Relaxed point defects in NiPtP4 (Pna21)

Each is one defect in a periodic cell, named by the atoms that it adds and removes. Nearby atoms may have rearranged, and its site needn't be the most stable one. Unless it was free, the lattice is the bulk crystal's, which may come from another functional.

Ni in place of one P atom (Ni17P63Pt16, charge -1, atomic moments summing to 1.7 μB), loosely relaxed in r2SCAN:
96
Lattice="-11.1965 0 0 -5.5982 11.1871 0 -5.5982 0 -11.1953" pbc="T T T"
Pt -8.362 1.404 -11.187
Pt -16.782 4.204 -11.184
Pt -11.185 4.201 -11.178
Ni -16.792 9.795 -11.194
Ni -11.191 9.794 -11.188
Pt -13.971 1.425 -11.143
P -17.467 7.676 -10.602
P -11.864 7.669 -10.598
P -20.258 9.137 -10.578
P -14.655 9.131 -10.596
P -17.361 1.983 -10.511
P -11.775 1.99 -10.479
P -14.591 3.649 -10.508
P -8.982 3.618 -10.524
P -8.988 6.321 -9.063
P -14.607 6.386 -9.094
P -17.351 10.475 -9.065
P -11.748 10.473 -9.057
P -8.98 0.796 -8.992
P -17.454 4.791 -8.986
P -11.891 4.766 -8.989
P -14.546 0.911 -8.833
Ni -11.055 1.338 -8.436
Ni -5.579 1.414 -8.376
Ni -8.393 4.195 -8.404
Ni -14.053 4.312 -8.444
Pt -16.8 7.016 -8.389
Pt -11.196 6.99 -8.386
Pt -19.573 9.795 -8.365
Pt -13.957 9.791 -8.375
P -7.712 2.083 -7.79
Ni -13.161 2.207 -7.777
P -16.113 3.535 -7.802
P -10.592 3.47 -7.812
P -13.402 7.573 -7.725
P -7.807 7.567 -7.721
P -16.186 9.217 -7.721
P -10.582 9.212 -7.715
P -10.605 0.714 -6.278
P -13.43 4.812 -6.306
P -7.818 4.862 -6.269
P -5.017 0.724 -6.248
P -16.131 6.412 -6.189
P -10.54 6.396 -6.187
P -18.921 10.368 -6.172
P -13.321 10.371 -6.172
Pt -8.398 1.395 -5.575
Pt -11.214 4.179 -5.596
Pt -5.603 4.2 -5.587
Ni -14.008 6.986 -5.603
Ni -8.413 6.982 -5.602
Ni -16.796 9.787 -5.596
Ni -11.202 9.786 -5.594
Pt -14.023 1.36 -5.541
P -11.806 1.957 -4.958
P -17.465 7.663 -5.007
P -11.872 7.657 -5.01
P -14.665 9.113 -4.996
P -9.068 9.107 -4.999
P -6.199 1.983 -4.924
P -14.602 3.596 -4.936
P -9.003 3.612 -4.936
P -14.584 6.328 -3.471
P -8.988 6.328 -3.469
P -17.372 10.46 -3.461
P -11.781 10.466 -3.457
P -9.063 0.818 -3.374
P -11.864 4.786 -3.396
P -6.263 4.788 -3.388
P -3.472 0.818 -3.335
Ni -11.182 1.401 -2.802
Ni -5.597 1.411 -2.796
Ni -13.99 4.201 -2.812
Ni -8.395 4.201 -2.807
Pt -11.198 6.998 -2.793
Pt -5.6 6.997 -2.787
Pt -13.994 9.794 -2.776
Pt -8.394 9.79 -2.783
P -13.306 2.087 -2.206
P -7.737 2.088 -2.188
P -10.533 3.522 -2.207
P -4.936 3.526 -2.197
P -13.401 7.574 -2.124
P -7.803 7.577 -2.132
P -16.197 9.212 -2.114
P -10.603 9.214 -2.117
P -5.002 0.741 -0.65
P -13.402 4.869 -0.667
P -7.804 4.88 -0.66
P -10.58 0.734 -0.63
P -10.531 6.42 -0.586
P -4.931 6.415 -0.582
P -13.325 10.395 -0.564
P -7.711 10.378 -0.583
Ni -14.001 6.999 -0.002
Ni -8.403 7.022 -0.015

Ni in place of one P atom (Ni17P63Pt16, charge -3), loosely relaxed in r2SCAN:
96
Lattice="-11.1965 0 0 -5.5982 11.1871 0 -5.5982 0 -11.1953" pbc="T T T"
Pt -8.357 1.395 -11.193
Pt -16.782 4.193 -11.19
Pt -11.194 4.186 -11.183
Pt -13.976 1.421 -11.148
P -17.479 7.669 -10.615
P -11.875 7.656 -10.606
P -20.268 9.129 -10.581
P -14.66 9.127 -10.603
P -17.357 1.975 -10.521
P -11.778 1.973 -10.47
P -14.592 3.642 -10.501
P -8.981 3.612 -10.533
P -9 6.307 -9.072
P -14.62 6.383 -9.102
P -17.357 10.467 -9.074
P -11.748 10.468 -9.066
P -8.983 0.793 -9.003
P -11.916 4.735 -8.991
P -17.465 4.787 -8.994
P -14.534 0.932 -8.82
Ni -11.045 1.305 -8.438
Ni -5.582 1.41 -8.383
Ni -8.4 4.186 -8.414
Ni -14.089 4.325 -8.446
Pt -16.808 7.016 -8.402
Pt -11.21 6.97 -8.394
Pt -19.579 9.794 -8.373
Pt -13.952 9.788 -8.389
P -7.712 2.073 -7.803
Ni -13.123 2.236 -7.825
P -10.628 3.434 -7.821
P -16.115 3.535 -7.81
P -13.416 7.568 -7.739
P -7.82 7.558 -7.73
P -16.186 9.213 -7.731
P -10.588 9.199 -7.726
P -10.61 0.705 -6.288
P -5.017 0.723 -6.265
P -13.44 4.802 -6.332
P -7.83 4.85 -6.285
P -16.136 6.41 -6.201
P -10.55 6.38 -6.197
P -18.927 10.36 -6.186
P -13.33 10.363 -6.18
Pt -14.022 1.353 -5.574
Pt -8.401 1.389 -5.584
Pt -11.219 4.166 -5.609
Pt -5.613 4.196 -5.6
Ni -14.017 6.985 -5.613
Ni -8.426 6.97 -5.615
Ni -16.801 9.785 -5.606
Ni -11.209 9.78 -5.606
P -11.815 1.947 -4.976
P -14.604 3.586 -4.959
P -11.882 7.647 -5.023
P -17.473 7.658 -5.021
P -14.677 9.108 -5.001
P -9.075 9.099 -5.01
P -6.199 1.976 -4.935
P -9.009 3.604 -4.946
P -14.588 6.317 -3.486
P -8.994 6.319 -3.479
P -17.376 10.454 -3.472
P -11.783 10.459 -3.465
P -9.07 0.814 -3.381
P -3.472 0.811 -3.359
P -11.873 4.776 -3.405
P -6.269 4.78 -3.395
Ni -11.19 1.398 -2.813
Ni -5.6 1.404 -2.805
Ni -13.996 4.187 -2.823
Ni -8.402 4.192 -2.812
Pt -11.208 6.989 -2.802
Pt -5.605 6.989 -2.801
Pt -13.997 9.79 -2.787
Pt -8.397 9.783 -2.793
P -13.313 2.077 -2.218
P -7.742 2.082 -2.194
P -10.539 3.512 -2.216
P -4.939 3.517 -2.205
P -13.411 7.565 -2.131
P -7.811 7.567 -2.145
P -16.203 9.204 -2.125
P -10.608 9.205 -2.124
P -5.002 0.735 -0.657
P -13.4 4.862 -0.685
P -7.808 4.871 -0.661
P -10.58 0.725 -0.637
P -10.535 6.412 -0.591
P -4.943 6.404 -0.59
P -13.331 10.387 -0.566
P -7.714 10.371 -0.593
Ni -14.008 6.986 -0.01
Ni -8.409 7.021 -0.023
Ni -11.196 9.786 -0.007
Ni -5.597 9.785 0.001

Ni in place of one P atom (Ni17P63Pt16, charge -2, atomic moments summing to 0.9 μB), loosely relaxed in r2SCAN:
96
Lattice="-11.1965 0 0 -5.5982 11.1871 0 -5.5982 0 -11.1953" pbc="T T T"
Pt -8.351 1.403 -11.186
Pt -16.779 4.205 -11.183
Pt -11.185 4.195 -11.174
Ni -16.792 9.794 -11.192
Ni -11.191 9.792 -11.187
Pt -13.97 1.429 -11.143
P -17.471 7.676 -10.603
P -11.867 7.666 -10.596
P -20.259 9.139 -10.578
P -14.654 9.135 -10.595
P -17.354 1.986 -10.511
P -11.774 1.982 -10.466
P -14.589 3.648 -10.49
P -8.979 3.615 -10.523
P -8.993 6.317 -9.061
P -14.615 6.392 -9.093
P -17.355 10.476 -9.063
P -11.747 10.476 -9.056
P -8.98 0.799 -8.995
P -17.456 4.791 -8.982
P -11.905 4.752 -8.984
P -14.534 0.926 -8.824
Ni -11.049 1.321 -8.428
Ni -5.576 1.417 -8.374
Ni -8.394 4.191 -8.403
Ni -14.083 4.336 -8.436
Pt -16.804 7.022 -8.389
Pt -11.202 6.983 -8.384
Pt -19.575 9.797 -8.368
Pt -13.951 9.793 -8.377
P -7.706 2.076 -7.792
Ni -13.143 2.243 -7.8
P -16.108 3.536 -7.801
P -10.598 3.455 -7.812
P -13.408 7.575 -7.727
P -7.813 7.566 -7.72
P -16.184 9.221 -7.723
P -10.584 9.209 -7.718
P -10.606 0.714 -6.279
P -5.01 0.727 -6.252
P -13.437 4.808 -6.319
P -7.819 4.858 -6.27
P -16.131 6.414 -6.191
P -10.542 6.392 -6.187
P -18.921 10.37 -6.177
P -13.322 10.372 -6.174
Pt -8.396 1.394 -5.575
Pt -11.215 4.177 -5.597
Pt -5.601 4.201 -5.585
Ni -14.01 6.987 -5.602
Ni -8.417 6.977 -5.604
Ni -16.796 9.789 -5.595
Ni -11.202 9.787 -5.596
Pt -14.014 1.358 -5.55
P -11.806 1.955 -4.961
P -17.467 7.662 -5.01
P -11.873 7.655 -5.012
P -14.666 9.118 -4.996
P -9.067 9.107 -5.002
P -6.195 1.981 -4.925
P -14.598 3.592 -4.942
P -9.004 3.61 -4.936
P -14.583 6.326 -3.473
P -8.987 6.328 -3.467
P -17.372 10.461 -3.462
P -11.78 10.466 -3.458
P -9.062 0.82 -3.374
P -11.865 4.785 -3.397
P -6.263 4.786 -3.384
P -3.47 0.818 -3.344
Ni -11.183 1.403 -2.804
Ni -5.595 1.409 -2.796
Ni -13.989 4.2 -2.813
Ni -8.397 4.2 -2.804
Pt -11.198 6.998 -2.792
Pt -5.6 6.997 -2.79
Pt -13.993 9.796 -2.776
Pt -8.393 9.789 -2.785
P -13.308 2.086 -2.209
P -7.736 2.088 -2.187
P -10.533 3.52 -2.206
P -4.934 3.522 -2.195
P -13.403 7.574 -2.123
P -7.804 7.576 -2.135
P -16.198 9.212 -2.116
P -10.603 9.214 -2.116
P -13.402 4.867 -0.668
P -7.806 4.877 -0.65
P -10.576 0.736 -0.628
P -4.998 0.742 -0.647
P -10.53 6.422 -0.582
P -4.936 6.412 -0.581
P -13.324 10.396 -0.562
P -7.709 10.379 -0.586
Ni -14.004 6.998 -0.001
Ni -8.404 7.028 -0.013

Pt in place of one P atom (Ni16P63Pt17, charge -1), loosely relaxed in r2SCAN:
96
Lattice="-11.1965 0 0 -5.5982 11.1871 0 -5.5982 0 -11.1953" pbc="T T T"
Pt -8.348 1.403 -11.182
Pt -16.785 4.213 -11.19
Pt -11.18 4.199 -11.186
Ni -11.187 9.795 -11.185
Pt -13.967 1.423 -11.148
P -17.469 7.676 -10.605
P -11.862 7.672 -10.599
P -20.253 9.136 -10.581
P -14.652 9.135 -10.596
P -17.352 1.992 -10.515
P -11.756 1.979 -10.496
P -8.978 3.619 -10.53
P -14.596 3.664 -10.514
P -8.99 6.326 -9.064
P -14.615 6.415 -9.099
P -17.34 10.45 -9.072
P -11.744 10.476 -9.053
P -8.964 0.796 -8.99
P -17.461 4.798 -8.988
P -11.892 4.779 -9.005
P -14.566 0.883 -8.886
Ni -14.108 4.384 -8.46
Ni -11.025 1.295 -8.439
Ni -5.565 1.424 -8.371
Ni -8.391 4.198 -8.405
Pt -16.804 7.027 -8.389
Pt -11.195 6.989 -8.387
Pt -19.574 9.803 -8.366
Pt -13.949 9.792 -8.374
P -7.701 2.076 -7.786
Pt -13.169 2.239 -7.784
P -10.567 3.474 -7.83
P -16.117 3.553 -7.8
P -13.403 7.579 -7.722
P -7.813 7.567 -7.715
P -16.177 9.215 -7.715
P -10.582 9.209 -7.715
P -10.597 0.701 -6.264
P -13.455 4.826 -6.31
P -7.819 4.862 -6.27
P -5.015 0.721 -6.232
P -16.135 6.416 -6.189
P -10.547 6.386 -6.189
P -18.927 10.362 -6.154
P -13.322 10.369 -6.168
Pt -8.396 1.393 -5.571
Pt -11.227 4.166 -5.607
Pt -5.606 4.201 -5.58
Ni -14.014 6.99 -5.596
Ni -8.421 6.974 -5.603
Ni -16.799 9.782 -5.589
Ni -11.203 9.782 -5.593
Pt -14.033 1.347 -5.481
P -17.472 7.66 -5.008
P -11.876 7.652 -5.011
P -14.669 9.117 -4.992
P -9.073 9.096 -4.991
P -11.802 1.943 -4.931
P -6.2 1.982 -4.917
P -14.61 3.601 -4.917
P -9.009 3.608 -4.941
P -14.585 6.327 -3.47
P -8.99 6.325 -3.469
P -17.372 10.455 -3.457
P -11.781 10.463 -3.458
P -9.059 0.817 -3.371
P -11.867 4.781 -3.403
P -6.266 4.787 -3.385
P -3.477 0.809 -3.318
Ni -11.177 1.402 -2.799
Ni -5.595 1.406 -2.796
Ni -13.991 4.205 -2.809
Ni -8.4 4.199 -2.812
Pt -11.2 6.994 -2.796
Pt -5.598 6.998 -2.791
Pt -13.992 9.793 -2.776
Pt -8.394 9.783 -2.777
P -13.307 2.085 -2.199
P -7.733 2.089 -2.191
P -10.533 3.521 -2.211
P -4.935 3.519 -2.199
P -13.401 7.574 -2.124
P -7.802 7.572 -2.135
P -16.196 9.211 -2.114
P -10.603 9.206 -2.119
P -4.987 0.731 -0.66
P -13.403 4.875 -0.671
P -7.802 4.884 -0.666
P -10.578 0.739 -0.636
P -10.529 6.424 -0.588
P -4.931 6.415 -0.584
P -13.318 10.392 -0.568
P -7.705 10.378 -0.583
Ni -14.003 7.002 -0.001
Ni -8.403 7.029 -0.016
Ni -11.19 9.789 -0.003

P in place of one Ni atom (Ni15P65Pt16, charge +1), loosely relaxed in r2SCAN:
96
Lattice="-11.1965 0 0 -5.5982 11.1871 0 -5.5982 0 -11.1953" pbc="T T T"
Pt -13.996 1.401 -11.182
Pt -8.381 1.41 -11.183
Pt -16.787 4.193 -11.184
Pt -11.19 4.195 -11.186
P -17.505 7.582 -10.581
P -11.857 7.668 -10.609
P -20.267 9.103 -10.604
P -14.576 9.08 -10.588
P -17.383 1.987 -10.529
P -11.782 1.973 -10.525
P -14.585 3.615 -10.526
P -8.985 3.617 -10.526
P -14.582 6.314 -9.061
P -8.991 6.314 -9.069
P -11.78 10.461 -9.07
P -14.666 0.817 -8.981
P -9.056 0.816 -8.982
P -17.453 4.776 -8.984
P -11.856 4.779 -8.99
P -17.408 10.497 -8.981
Ni -11.182 1.404 -8.388
Ni -5.594 1.401 -8.407
Ni -13.986 4.194 -8.404
Ni -8.389 4.195 -8.403
Pt -16.794 6.989 -8.386
Pt -11.197 6.993 -8.394
Pt -19.601 9.782 -8.387
Pt -13.989 9.789 -8.385
P -13.326 2.077 -7.797
P -7.725 2.078 -7.798
P -16.126 3.514 -7.796
P -10.529 3.518 -7.795
P -13.398 7.57 -7.727
P -7.809 7.567 -7.724
P -16.2 9.207 -7.72
P -10.607 9.205 -7.724
P -10.601 0.733 -6.255
P -5.006 0.728 -6.267
P -13.402 4.862 -6.268
P -7.806 4.863 -6.268
P -16.13 6.409 -6.185
P -10.532 6.405 -6.194
P -18.929 10.371 -6.184
P -13.326 10.374 -6.185
Pt -13.99 1.399 -5.59
Pt -8.39 1.4 -5.586
Pt -11.192 4.195 -5.588
Pt -5.593 4.197 -5.589
Ni -14.006 6.987 -5.609
Ni -8.408 6.988 -5.607
Ni -16.801 9.79 -5.602
Ni -11.206 9.785 -5.614
P -17.468 7.666 -5.008
P -11.871 7.658 -5.02
P -14.675 9.112 -5.013
P -9.071 9.113 -5.01
P -11.79 1.982 -4.931
P -6.191 1.985 -4.941
P -14.587 3.612 -4.935
P -8.991 3.614 -4.933
P -14.59 6.314 -3.479
P -8.989 6.319 -3.478
P -17.384 10.46 -3.475
P -11.79 10.464 -3.484
P -9.066 0.811 -3.392
P -3.456 0.815 -3.395
P -11.862 4.778 -3.395
P -6.263 4.784 -3.397
Ni -11.19 1.397 -2.808
Ni -5.596 1.406 -2.819
Ni -13.99 4.192 -2.813
Ni -8.392 4.197 -2.812
Pt -11.207 6.984 -2.81
Pt -5.599 6.989 -2.795
Pt -14.008 9.781 -2.803
Pt -8.397 9.792 -2.792
P -13.319 2.08 -2.207
P -7.734 2.082 -2.211
P -10.533 3.516 -2.203
P -4.933 3.521 -2.209
P -10.592 9.182 -2.214
P -13.409 7.564 -2.142
P -7.8 7.567 -2.14
P -16.209 9.205 -2.13
P -10.61 0.73 -0.665
P -4.982 0.81 -0.706
P -13.405 4.857 -0.675
P -7.799 4.861 -0.672
P -10.534 6.411 -0.596
P -4.935 6.395 -0.595
P -13.412 10.395 -0.61
P -7.724 10.379 -0.592
Ni -14.012 6.972 -0.015
Ni -8.392 6.985 -0.013
P -11.212 9.789 -0.024
Ni -5.602 9.791 -0.012

P in place of one Pt atom (Ni32P129Pt31, charge +1), relaxed in r2SCAN:
192
Lattice="0 11.1871 -11.1953 0 -11.1871 -11.1953 -11.1965 11.1871 0" pbc="T T T"
P -9.068 9.12 -21.798
P -3.369 3.625 -21.733
P -0.588 -0.731 -20.258
P -6.26 4.783 -20.181
Ni -2.795 4.193 -19.603
Pt -5.599 6.997 -19.582
Pt -8.398 9.788 -19.582
Ni -11.186 12.587 -19.602
P -2.141 2.067 -18.991
P -4.937 3.523 -18.994
P -7.803 7.571 -18.926
P -10.601 9.212 -18.924
P -5.009 0.733 -17.462
P -7.805 4.863 -17.461
P -2.211 4.863 -17.464
P -10.605 11.919 -17.46
P -2.134 -0.815 -17.382
P -10.529 6.406 -17.379
P -4.933 6.411 -17.38
P -7.732 10.373 -17.38
Ni -0.007 -1.397 -16.8
Pt -2.799 1.398 -16.781
Pt -5.596 4.196 -16.782
Pt 0 4.2 -16.787
Ni -8.403 6.992 -16.801
Ni -2.806 6.991 -16.804
Ni -5.605 9.792 -16.802
Pt -8.395 12.588 -16.783
P -0.668 -3.525 -16.196
P -3.47 -2.069 -16.202
P -6.269 7.667 -16.199
P -9.068 9.118 -16.201
P -3.47 9.117 -16.204
P -6.192 1.977 -16.126
P -0.596 1.98 -16.127
P -8.99 3.617 -16.124
P -3.395 3.618 -16.126
P -8.993 14.808 -16.13
P -6.189 -0.731 -14.662
P -0.591 -0.733 -14.663
P -8.983 6.328 -14.664
P -3.39 6.326 -14.663
P -6.188 10.455 -14.661
P -0.659 -6.425 -14.551
P -3.463 0.815 -14.583
P -6.257 4.781 -14.585
P -0.66 4.777 -14.586
P -9.06 12.002 -14.585
Pt -0.006 -4.206 -13.978
Pt -2.803 -1.398 -13.987
Ni -5.594 1.396 -14.003
Ni -8.389 4.199 -14.002
Ni -2.793 4.197 -14.004
Pt -5.601 6.993 -13.984
Pt -0.002 6.992 -13.988
Pt -8.4 9.787 -13.986
Pt -2.803 9.788 -13.988
Ni -11.192 12.583 -14.002
Ni -5.594 12.585 -14.003
Ni -8.39 15.385 -14.002
P -7.727 2.066 -13.404
P -2.136 2.072 -13.398
P -10.494 3.492 -13.414
P -4.935 3.521 -13.398
P -7.731 13.259 -13.4
P -10.53 14.708 -13.398
P -2.209 -3.613 -13.333
P -5.006 -1.976 -13.33
P -7.803 7.573 -13.326
P -2.205 7.571 -13.33
P -10.604 9.207 -13.334
P -5.005 9.209 -13.329
P -2.224 -6.299 -11.889
P -5.01 0.733 -11.865
P -10.616 0.755 -11.869
P -7.837 4.865 -11.858
P -2.209 4.864 -11.865
P -10.607 11.921 -11.863
P -5.008 11.919 -11.866
P -7.803 16.047 -11.862
P -4.932 -4.774 -11.785
P -7.732 -0.811 -11.785
P -2.134 -0.814 -11.785
P -10.505 6.421 -11.79
P -4.936 6.408 -11.782
P -7.729 10.374 -11.786
P -2.139 10.371 -11.785
P -10.529 17.598 -11.785
Ni -2.803 -4.196 -11.201
Ni -5.606 -1.393 -11.204
Ni -0.005 -1.399 -11.208
Pt -8.406 1.403 -11.19
Pt -2.801 1.401 -11.183
P -11.181 4.194 -11.163
Pt -5.603 4.194 -11.18
Ni -8.4 6.998 -11.195
Ni -2.805 6.992 -11.203
Ni -5.603 9.793 -11.204
Ni -0.009 9.796 -11.202
Pt -8.394 12.587 -11.185
Pt -2.797 12.588 -11.191
Pt -11.194 15.383 -11.184
Pt -5.591 15.387 -11.187
Ni -8.4 18.18 -11.205
P -6.267 -3.518 -10.602
P -0.666 -3.543 -10.606
P -3.473 -2.065 -10.603
P -6.264 7.671 -10.6
P -0.668 7.666 -10.603
P -9.063 9.122 -10.603
P -3.471 9.117 -10.602
P -0.605 -9.222 -10.506
P -6.197 1.973 -10.529
P -0.596 1.977 -10.527
P -8.989 3.609 -10.506
P -3.399 3.622 -10.53
P -6.189 13.167 -10.529
P -8.991 14.805 -10.527
P -3.395 -4.855 -9.06
P -6.187 -0.731 -9.063
P -0.587 -0.732 -9.066
P -8.979 6.332 -9.059
P -3.388 6.327 -9.062
P -6.187 10.457 -9.064
P -8.986 17.514 -9.063
P -0.683 -6.397 -8.978
P -9.056 0.812 -8.981
P -3.464 0.815 -8.985
P -6.259 4.782 -8.981
P -0.665 4.781 -8.985
P -9.058 12.004 -8.986
P -3.463 12.002 -8.989
Pt -2.799 -1.399 -8.39
Ni -5.596 1.398 -8.405
Ni -8.388 4.205 -8.403
Ni -2.796 4.196 -8.405
Pt -11.191 6.996 -8.39
Pt -5.597 6.996 -8.385
Pt -0.001 6.995 -8.387
Pt -8.397 9.789 -8.387
Pt -2.8 9.79 -8.389
Ni -11.191 12.586 -8.403
Ni -5.592 12.586 -8.405
Ni -8.393 15.384 -8.402
P -7.731 2.074 -7.8
P -2.136 2.072 -7.801
P -10.528 3.531 -7.83
P -4.933 3.522 -7.8
P -7.731 13.26 -7.8
P -10.536 14.713 -7.797
P -2.201 -3.615 -7.732
P -5.003 -1.975 -7.73
P -7.796 7.577 -7.725
P -2.203 7.573 -7.728
P -10.601 9.211 -7.73
P -5.003 9.213 -7.731
P -5.011 0.734 -6.267
P -7.804 4.865 -6.266
P -2.207 4.86 -6.261
P -10.605 11.917 -6.268
P -2.133 -0.815 -6.188
P -10.53 6.416 -6.186
P -4.93 6.41 -6.185
P -7.732 10.373 -6.184
Ni -0.007 -1.398 -5.607
Pt -2.799 1.398 -5.588
Pt -5.596 4.197 -5.586
Ni -8.402 6.993 -5.606
Ni -2.804 6.991 -5.603
Ni -5.605 9.792 -5.606
Pt -8.395 12.587 -5.586
Pt -11.192 15.379 -5.58
P -0.672 -3.52 -5.006
P -6.267 7.666 -5.005
P -9.069 9.118 -5.004
P -6.194 1.979 -4.93
P -0.596 1.971 -4.933
P -3.397 3.616 -4.931
P -0.591 -0.737 -3.472
P -8.986 6.326 -3.467
P -3.39 6.323 -3.467
P -3.467 0.811 -3.393
P -6.262 4.782 -3.388
P -9.062 12.001 -3.391
Ni 0 1.395 -2.812
Ni -2.798 4.188 -2.807
Pt -5.599 6.994 -2.791
Pt -8.401 9.79 -2.789
P -2.139 2.067 -2.21
P -4.935 3.523 -2.207
P -7.802 7.573 -2.135
P -10.606 9.212 -2.133

One P vacancy (Ni32P127Pt32, charge -3), loosely relaxed in r2SCAN:
191
Lattice="0 11.1871 -11.1953 0 -11.1871 -11.1953 -11.1965 11.1871 0" pbc="T T T"
P -9.064 9.139 -21.775
P -3.386 3.615 -21.718
P -0.571 -0.718 -20.255
P -6.258 4.77 -20.181
Ni -0.018 1.391 -19.574
Ni -2.799 4.191 -19.595
Pt -5.596 6.982 -19.585
Pt -8.386 9.789 -19.571
P -2.138 2.072 -18.988
P -4.934 3.516 -18.995
P -7.792 7.565 -18.925
P -10.591 9.213 -18.934
P -5.018 0.726 -17.456
P -7.808 4.854 -17.458
P -2.212 4.853 -17.464
P -10.632 11.898 -17.463
P -2.141 -0.824 -17.379
P -10.529 6.403 -17.381
P -4.933 6.401 -17.38
P -7.72 10.363 -17.393
Ni -0.014 -1.409 -16.802
Pt -2.81 1.391 -16.778
Pt -5.599 4.188 -16.778
Pt -0.004 4.194 -16.784
Ni -8.403 6.978 -16.802
Ni -2.81 6.981 -16.795
Ni -5.597 9.781 -16.803
Pt -8.442 12.534 -16.783
P -0.672 -3.532 -16.204
P -3.474 -2.081 -16.2
P -6.269 7.657 -16.204
P -9.062 9.108 -16.213
P -3.466 9.112 -16.201
P -8.997 14.779 -16.156
P -6.194 1.972 -16.112
P -0.608 1.974 -16.131
P -8.989 3.614 -16.116
P -3.396 3.613 -16.124
P -0.592 -0.736 -14.664
P -8.987 6.324 -14.661
P -3.389 6.319 -14.656
P -6.178 10.455 -14.672
P -0.66 -6.417 -14.576
P -6.186 -0.732 -14.65
P -3.466 0.808 -14.573
P -6.263 4.77 -14.573
P -0.667 4.781 -14.582
P -9.066 12.013 -14.583
Pt -0.002 -4.197 -13.987
Pt -2.8 -1.408 -13.985
Ni -5.595 1.396 -13.988
Ni -8.393 4.191 -13.99
Ni -2.795 4.194 -14
Pt -5.6 6.988 -13.985
Pt -8.394 9.793 -14.004
Pt -2.799 9.785 -13.983
Ni -11.193 12.587 -14.013
Ni -5.598 12.583 -14.02
Ni -8.389 15.378 -14.014
Pt -11.195 18.18 -13.983
P -7.727 2.074 -13.352
P -2.135 2.071 -13.407
P -10.527 3.518 -13.385
P -4.936 3.516 -13.388
P -7.717 13.265 -13.42
P -10.532 14.715 -13.403
P -2.206 -3.625 -13.329
P -5.006 -1.979 -13.32
P -7.805 7.577 -13.338
P -2.204 7.566 -13.325
P -10.599 9.208 -13.339
P -5.005 9.206 -13.33
P -2.203 -6.332 -11.861
P -2.207 4.854 -11.858
P -10.595 11.916 -11.874
P -4.999 11.914 -11.87
P -7.802 16.049 -11.871
P -4.933 -4.782 -11.784
P -7.73 -0.793 -11.75
P -2.125 -0.823 -11.785
P -10.575 0.734 -11.807
P -5.013 0.744 -11.831
P -7.808 4.854 -11.842
P -10.524 6.405 -11.782
P -4.936 6.399 -11.78
P -7.722 10.372 -11.793
P -2.127 10.37 -11.777
P -10.526 17.601 -11.779
Ni -2.802 -4.201 -11.203
Ni -5.6 -1.401 -11.191
Pt -2.762 1.39 -11.189
Pt -11.188 4.19 -11.173
Pt -5.591 4.186 -11.17
Ni -8.404 7.019 -11.214
Ni -2.806 6.985 -11.201
Ni -11.193 9.787 -11.209
Ni -5.599 9.785 -11.202
Ni -0.004 9.79 -11.194
Pt -8.384 12.584 -11.194
Pt -2.787 12.585 -11.178
Pt -11.182 15.384 -11.183
Pt -5.59 15.375 -11.188
Ni -8.399 18.179 -11.201
Pt -8.375 1.422 -11.116
P -6.267 -3.525 -10.601
P -0.667 -3.524 -10.605
P -3.461 -2.074 -10.599
P -6.273 7.653 -10.6
P -0.667 7.663 -10.598
P -9.059 9.124 -10.61
P -3.466 9.113 -10.602
P -0.58 -9.216 -10.494
P -0.573 1.976 -10.534
P -8.99 3.633 -10.467
P -3.386 3.605 -10.521
P -6.181 13.155 -10.533
P -8.98 14.804 -10.534
P -6.182 1.977 -10.436
P -3.384 -4.869 -9.063
P -6.167 -0.707 -9.056
P -0.572 -0.734 -9.062
P -3.395 6.305 -9.06
P -9.017 6.374 -9.1
P -6.18 10.447 -9.06
P -8.977 17.511 -9.061
P -0.65 -6.417 -8.967
P -3.39 0.782 -9.005
P -6.306 4.73 -8.968
P -0.66 4.774 -8.983
P -9.047 12.005 -8.987
P -3.457 12 -8.976
P -8.941 0.94 -8.727
Pt -0.008 -4.175 -8.389
Pt -2.771 -1.421 -8.391
Ni -5.441 1.329 -8.435
Ni -2.796 4.181 -8.405
Ni -8.458 4.323 -8.426
Pt -5.604 6.969 -8.392
Pt -8.391 9.794 -8.387
Pt -2.795 9.779 -8.386
Ni -11.17 12.587 -8.405
Ni -5.593 12.578 -8.402
Ni -8.388 15.377 -8.403
Pt -11.192 18.176 -8.388
P -2.116 2.059 -7.808
P -10.489 3.516 -7.798
P -4.988 3.451 -7.812
P -7.727 13.255 -7.798
P -10.53 14.71 -7.801
P -2.21 -3.635 -7.721
P -4.994 -1.984 -7.739
P -7.814 7.567 -7.741
P -2.204 7.558 -7.737
P -10.593 9.214 -7.727
P -5.005 9.192 -7.73
P -5.015 0.724 -6.306
P -7.82 4.8 -6.323
P -2.218 4.844 -6.269
P -10.601 11.921 -6.26
P -2.128 -0.824 -6.187
P -10.529 6.408 -6.19
P -4.941 6.389 -6.192
P -7.735 10.367 -6.178
Ni 0 -1.394 -5.599
Pt -2.795 1.387 -5.586
Pt -5.609 4.178 -5.597
Ni -8.406 6.977 -5.609
Ni -2.81 6.978 -5.609
Ni -5.61 9.782 -5.603
Pt -8.392 12.584 -5.576
Pt -11.194 15.378 -5.582
P -0.668 -3.525 -5.004
P -6.224 1.954 -4.997
P -6.274 7.649 -5.012
P -9.067 9.113 -4.995
P -0.591 1.971 -4.923
P -3.403 3.603 -4.936
P -0.585 -0.731 -3.454
P -8.982 6.321 -3.472
P -3.388 6.318 -3.467
P -3.465 0.813 -3.392
P -6.264 4.775 -3.398
P -9.052 12.01 -3.361
Ni -2.796 4.189 -2.808
Pt -5.599 6.989 -2.793
Pt -8.397 9.793 -2.774
Ni -11.184 12.585 -2.788
P -2.133 2.064 -2.201
P -4.936 3.52 -2.215
P -7.804 7.57 -2.132
P -10.599 9.213 -2.123
